Relaxed structures: I-4m2 KGa3(110) on Pnma GeS(100)

1 cell of KGa3(110) on 4 of GeS(100), with [1-1-1] along [021]; the film is strained by +0.9% and −1.7% in the plane and −0.2% along its normal. The learned potential PET-MAD placed the film on the substrate, for up to three pairs of terminations. DFT then relaxed up to 6 Å on each side of the interface, with the rest of the substrate held and the rest of the film rigid, and the same atoms of each slab alone.

The interface (54 Ga, 40 Ge, 18 K and 40 S atoms), relaxed in r2SCAN+rVV10:
152
Lattice="7.2042 4.4093 0 -7.2042 4.4093 0 0 0 64.8" pbc="T T F"
Ge -0.901 2.646 6.538
Ge 2.701 2.646 6.538
Ge -0.901 7.055 6.538
Ge 2.701 7.055 6.538
S -6.301 4.247 6.848
S -2.699 4.247 6.848
S 0.903 4.247 6.848
S 4.505 4.247 6.848
S -0.897 2.056 8.879
S 2.705 2.056 8.879
S -0.897 6.465 8.879
S 2.705 6.465 8.879
Ge -6.3 4.867 9.181
Ge -2.698 4.867 9.181
Ge 0.904 4.867 9.181
Ge 4.506 4.867 9.181
Ge -4.503 3.83 11.902
Ge -0.9 3.83 11.902
Ge 2.702 3.83 11.902
Ge -0.901 8.239 11.902
S -2.702 2.235 12.198
S 0.9 2.235 12.198
S -2.702 6.644 12.198
S 0.901 6.644 12.198
S -4.503 4.44 14.267
S -0.9 4.44 14.267
S 2.702 4.44 14.267
S 6.304 4.44 14.267
Ge 0.9 1.626 14.563
Ge -2.702 6.035 14.563
Ge 0.901 6.035 14.563
Ge 4.503 6.035 14.563
Ge -4.503 2.784 17.162
Ge -0.901 2.784 17.162
Ge 2.702 2.784 17.162
Ge -0.9 7.193 17.162
S -6.304 4.379 17.457
S -2.702 4.379 17.457
S 0.901 4.379 17.457
S 4.503 4.379 17.457
S -0.9 2.174 19.527
S 2.702 2.174 19.527
S -0.901 6.584 19.527
S 2.702 6.584 19.527
Ge 0.9 0.579 19.822
Ge -2.702 4.988 19.822
Ge 0.9 4.988 19.822
Ge 4.503 4.988 19.822
Ge -4.503 3.83 22.421
Ge -0.9 3.83 22.421
Ge 2.702 3.83 22.421
Ge -0.901 8.239 22.421
S -2.702 2.235 22.716
S 0.9 2.235 22.716
S -2.702 6.644 22.716
S 0.901 6.644 22.716
S -4.503 4.44 24.786
S -0.9 4.44 24.786
S 2.702 4.44 24.786
S 6.304 4.44 24.786
Ge 0.9 1.626 25.081
Ge -2.702 6.035 25.081
Ge 0.901 6.035 25.081
Ge 4.503 6.035 25.081
Ge -0.977 2.834 27.61
Ge -4.413 2.8 27.746
Ge -0.939 7.162 27.67
Ge 2.709 2.696 27.855
S 4.446 4.293 27.936
S 0.899 4.348 28.047
S -6.264 4.334 28.09
S -2.691 4.36 28.073
S -0.939 1.99 29.968
S -0.893 6.749 30.072
S 2.706 6.529 30.18
Ge 0.831 5.083 30.305
Ge 4.476 4.845 30.425
Ge -6.376 4.888 30.418
S 2.686 2.221 30.458
Ge -2.56 5.32 31.062
K -0.415 3.162 32.604
Ga 3.271 2.689 33.026
Ga 0.023 8.585 32.981
Ga 4.826 4.635 33.386
K 2.077 6.192 33.389
Ga -1.398 6.498 33.393
Ga 1.739 1.101 34.224
Ga -2.291 2.052 35.254
Ga -1.377 4.693 35.287
Ga -3.88 4.27 35.627
Ga 0.221 2.401 35.728
K 3.483 3.476 36.418
K -0.045 7.663 36.451
Ga -3.952 2.513 37.326
Ga 0.213 4.212 37.355
Ga -1.455 2.075 37.822
Ga -2.301 4.629 37.82
K 1.738 1.158 38.701
Ga 1.739 5.566 38.713
Ga 5.817 4.652 39.583
Ga -2.331 6.484 39.583
Ga 3.329 4.193 40.028
Ga 0.156 6.943 40.028
K -3.61 3.334 40.873
K -0.11 3.39 40.872
Ga 3.351 2.456 41.739
Ga 0.121 8.678 41.743
Ga 4.854 4.66 42.162
Ga -1.381 6.468 42.157
Ga 1.739 1.157 43.074
K 1.738 5.567 43.062
Ga -2.332 2.075 43.944
Ga -1.387 4.652 43.944
Ga 0.156 2.534 44.389
Ga -3.875 4.193 44.389
K 3.594 3.334 45.234
K -0.11 7.799 45.233
Ga -3.853 2.456 46.099
Ga 0.121 4.268 46.104
Ga -1.381 2.059 46.518
Ga -2.35 4.66 46.523
K 1.738 1.158 47.423
Ga 1.739 5.566 47.435
Ga 5.817 4.652 48.305
Ga -2.331 6.484 48.304
Ga 3.329 4.193 48.75
Ga 0.156 6.943 48.75
K -3.61 3.334 49.594
K -0.11 3.39 49.594
Ga 3.351 2.456 50.46
Ga 0.121 8.678 50.465
Ga 4.854 4.66 50.884
Ga -1.381 6.468 50.879
Ga 1.739 1.157 51.796
K 1.738 5.567 51.783
Ga -2.332 2.075 52.665
Ga -1.387 4.652 52.666
Ga 0.186 2.565 53.124
Ga -3.908 4.166 53.112
K 3.562 3.283 53.885
K -0.053 7.842 53.916
Ga -3.896 2.431 54.87
Ga 0.14 4.288 54.911
Ga -1.37 2.051 55.202
Ga -2.384 4.649 55.206
K 1.691 1.363 56.445
Ga 1.779 5.519 56.363
Ga 5.969 4.6 57.024
Ga -2.377 6.449 57.046
Ga 3.57 4.142 57.328
Ga 0.035 6.925 57.35
K -2.857 3.033 58.252

The strained slab of I-4m2 KGa3(110) alone (54 Ga and 18 K atoms), relaxed in r2SCAN+rVV10:
72
Lattice="7.2042 4.4093 0 -7.2042 4.4093 0 0 0 40.32" pbc="T T F"
K -0.857 2.997 7.144
Ga 3.463 2.554 8.083
Ga -0.06 8.449 8.075
Ga 4.794 4.591 8.436
Ga -1.365 6.387 8.367
K 1.807 5.709 8.932
Ga 1.71 1.084 8.978
Ga -2.313 2.034 10.2
Ga -1.36 4.605 10.18
Ga 0.242 2.405 10.531
Ga -3.911 4.26 10.476
K 3.545 3.419 11.48
K -0.097 7.664 11.482
Ga -3.956 2.54 12.251
Ga 0.236 4.158 12.264
Ga -1.422 2.069 12.718
Ga -2.293 4.617 12.711
K 1.744 1.144 13.618
Ga 1.745 5.552 13.63
Ga 5.823 4.638 14.5
Ga -2.326 6.47 14.5
Ga 3.335 4.179 14.945
Ga 0.162 6.93 14.945
K -3.604 3.32 15.79
K -0.104 3.376 15.789
Ga 3.357 2.442 16.656
Ga 0.127 8.664 16.66
Ga 4.86 4.646 17.079
Ga -1.375 6.454 17.074
Ga 1.745 1.143 17.991
K 1.744 5.553 17.979
Ga -2.326 2.061 18.861
Ga -1.381 4.638 18.861
Ga 0.162 2.52 19.306
Ga -3.869 4.179 19.306
K -0.104 7.785 20.15
K 3.6 3.32 20.151
Ga -3.847 2.442 21.016
Ga 0.127 4.254 21.021
Ga -1.375 2.045 21.435
Ga -2.345 4.646 21.44
K 1.744 1.144 22.34
Ga 1.745 5.552 22.352
Ga 5.823 4.638 23.222
Ga -2.326 6.47 23.221
Ga 3.335 4.179 23.667
Ga 0.162 6.93 23.667
K -3.604 3.32 24.512
K -0.104 3.376 24.511
Ga 3.357 2.442 25.377
Ga 0.127 8.664 25.382
Ga 4.86 4.646 25.801
Ga -1.375 6.454 25.796
Ga 1.745 1.143 26.713
K 1.744 5.553 26.701
Ga -2.326 2.061 27.582
Ga -1.381 4.638 27.583
Ga 0.192 2.551 28.041
Ga -3.902 4.152 28.029
K 3.567 3.269 28.802
K -0.047 7.828 28.833
Ga -3.89 2.417 29.788
Ga 0.146 4.274 29.829
Ga -1.364 2.037 30.119
Ga -2.378 4.636 30.123
Ga 1.785 5.505 31.28
K 1.697 1.349 31.362
Ga 5.975 4.586 31.942
Ga -2.371 6.435 31.963
Ga 3.575 4.128 32.245
Ga 0.041 6.911 32.267
K -2.851 3.019 33.169
